Relaxed structures: Fm-3m LaSb(100) on Fm-3m TaN(100)

4 cells of LaSb(100) on 9 of TaN(100), with [01-1] along [011]; the film is strained by +0.7% and +0.7% in the plane and +0.1% along its normal. The learned potential PET-MAD placed the film on the substrate, for up to three pairs of terminations. DFT then relaxed up to 6 Å on each side of the interface, with the rest of the substrate held and the rest of the film rigid, and the same atoms of each slab alone.

The interface (16 La, 54 N, 16 Sb and 54 Ta atoms), relaxed in r2SCAN+rVV10:
140
Lattice="9.3095 0 0 0 9.3095 0 0 0 38.4" pbc="T T F"
N 2.826 3.003 7.224
N 5.929 3.003 7.224
N 9.032 3.003 7.224
N 2.826 6.106 7.224
N 5.929 6.106 7.224
N 9.032 6.106 7.224
N 2.826 9.209 7.224
N 5.929 9.209 7.224
N 9.032 9.209 7.224
Ta 1.272 1.448 7.585
Ta 4.376 1.448 7.585
Ta 7.479 1.448 7.585
Ta 1.272 4.551 7.585
Ta 4.376 4.551 7.585
Ta 7.479 4.551 7.585
Ta 1.272 7.654 7.585
Ta 4.376 7.654 7.585
Ta 7.479 7.654 7.585
Ta 2.865 3.025 9.51
Ta 5.969 3.025 9.51
Ta 9.072 3.025 9.51
Ta 2.865 6.128 9.51
Ta 5.969 6.128 9.51
Ta 9.072 6.128 9.51
Ta 2.865 9.231 9.51
Ta 5.969 9.231 9.51
Ta 9.072 9.231 9.51
N 1.314 1.476 9.762
N 4.418 1.476 9.762
N 7.521 1.476 9.762
N 1.314 4.58 9.762
N 4.418 4.58 9.762
N 7.521 4.58 9.762
N 1.314 7.683 9.762
N 4.418 7.683 9.762
N 7.521 7.683 9.762
N 2.802 3.011 11.765
N 5.905 3.011 11.765
N 9.009 3.011 11.765
N 2.802 6.114 11.765
N 5.905 6.114 11.765
N 9.009 6.114 11.765
N 2.802 9.217 11.765
N 5.905 9.217 11.765
N 9.009 9.217 11.765
Ta 1.259 1.462 11.976
Ta 4.362 1.462 11.976
Ta 7.465 1.462 11.976
Ta 1.259 4.565 11.976
Ta 4.362 4.565 11.976
Ta 7.465 4.565 11.976
Ta 1.259 7.668 11.976
Ta 4.362 7.668 11.976
Ta 7.465 7.668 11.976
Ta 3.1 0.192 13.933
Ta 6.199 0.195 13.943
Ta 9.277 0.196 13.937
Ta 3.116 6.343 13.933
Ta 6.204 6.344 13.946
Ta 9.278 6.342 13.942
Ta 3.103 3.27 13.95
Ta 6.204 3.267 13.959
Ta 9.273 3.272 13.952
N 1.53 1.728 14.247
N 1.534 4.802 14.245
N 1.528 7.913 14.15
N 4.648 7.921 14.197
N 7.734 7.923 14.209
N 4.637 1.72 14.303
N 7.727 1.723 14.325
N 4.646 4.797 14.309
N 7.728 4.797 14.319
N 3.029 0.087 16.192
N 9.199 0.123 16.206
N 3.028 6.303 16.186
N 6.153 6.311 16.249
N 9.171 6.276 16.198
N 6.168 0.114 16.255
N 3.035 3.218 16.299
N 6.156 3.225 16.259
N 9.232 3.216 16.266
Ta 1.415 7.824 16.317
Ta 4.599 7.858 16.398
Ta 7.685 7.854 16.434
Ta 1.456 1.647 16.473
Ta 1.433 4.769 16.475
Ta 4.628 1.668 16.555
Ta 7.673 1.695 16.628
Ta 4.616 4.749 16.567
Ta 7.661 4.74 16.638
Ta 3.055 0.165 18.326
Ta 3.092 6.364 18.327
Ta 0.036 0.115 18.414
Ta 0.05 6.39 18.426
N 1.582 7.906 18.426
Ta 6.114 0.1 18.515
Ta 3.041 3.255 18.499
Ta 6.12 6.366 18.524
Ta 0.013 3.218 18.587
N 4.558 7.915 18.576
N 7.732 7.898 18.567
N 1.552 1.668 18.708
Ta 6.126 3.237 18.704
N 1.55 4.825 18.686
N 7.735 1.625 18.921
N 4.548 1.666 18.886
N 4.55 4.821 18.895
N 7.758 4.84 18.904
Sb 1.008 7.859 21.283
Sb 5.86 7.867 21.33
Sb 1.16 3.218 21.448
La 8.074 0.985 21.517
La 8.079 5.447 21.504
La 3.507 0.925 21.568
Sb 5.789 3.219 21.615
La 3.507 5.507 21.566
Sb 3.447 0.867 24.73
Sb 3.448 5.553 24.734
La 1.102 7.862 24.727
La 5.798 7.864 24.745
Sb 8.108 0.883 24.752
La 1.113 3.212 24.763
La 5.79 3.212 24.791
Sb 8.107 5.538 24.75
La 3.456 0.883 28.017
La 8.11 0.883 28.017
Sb 1.117 3.207 27.983
Sb 5.772 3.207 27.983
La 3.456 5.537 28.017
La 8.11 5.537 28.017
Sb 1.117 7.862 27.983
Sb 5.772 7.862 27.983
La 1.123 3.214 31.137
La 5.778 3.214 31.137
La 1.123 7.869 31.137
La 5.778 7.869 31.137
Sb 3.446 0.883 31.295
Sb 8.101 0.883 31.295
Sb 3.446 5.537 31.295
Sb 8.101 5.537 31.295

The strained slab of Fm-3m LaSb(100) alone (16 La and 16 Sb atoms), relaxed in r2SCAN+rVV10:
32
Lattice="9.3095 0 0 0 9.3095 0 0 0 23.04" pbc="T T F"
Sb 0.83 3.032 6.59
Sb 5.485 3.032 6.59
Sb 0.83 7.687 6.59
Sb 5.485 7.687 6.59
La 3.159 0.706 6.723
La 7.814 0.706 6.722
La 3.159 5.36 6.723
La 7.814 5.36 6.722
Sb 3.16 0.702 9.904
Sb 7.814 0.702 9.904
La 0.833 3.029 9.862
La 5.488 3.029 9.862
Sb 3.16 5.356 9.904
Sb 7.814 5.356 9.904
La 0.833 7.683 9.862
La 5.488 7.683 9.862
Sb 0.83 3.02 13.129
Sb 5.485 3.02 13.129
Sb 0.83 7.675 13.129
Sb 5.485 7.675 13.129
La 3.168 0.696 13.163
La 7.823 0.696 13.163
La 3.168 5.35 13.163
La 7.823 5.35 13.163
La 0.836 3.027 16.284
La 5.49 3.027 16.284
La 0.836 7.682 16.284
La 5.49 7.682 16.284
Sb 3.159 0.696 16.442
Sb 7.814 0.696 16.442
Sb 3.159 5.35 16.442
Sb 7.814 5.35 16.442
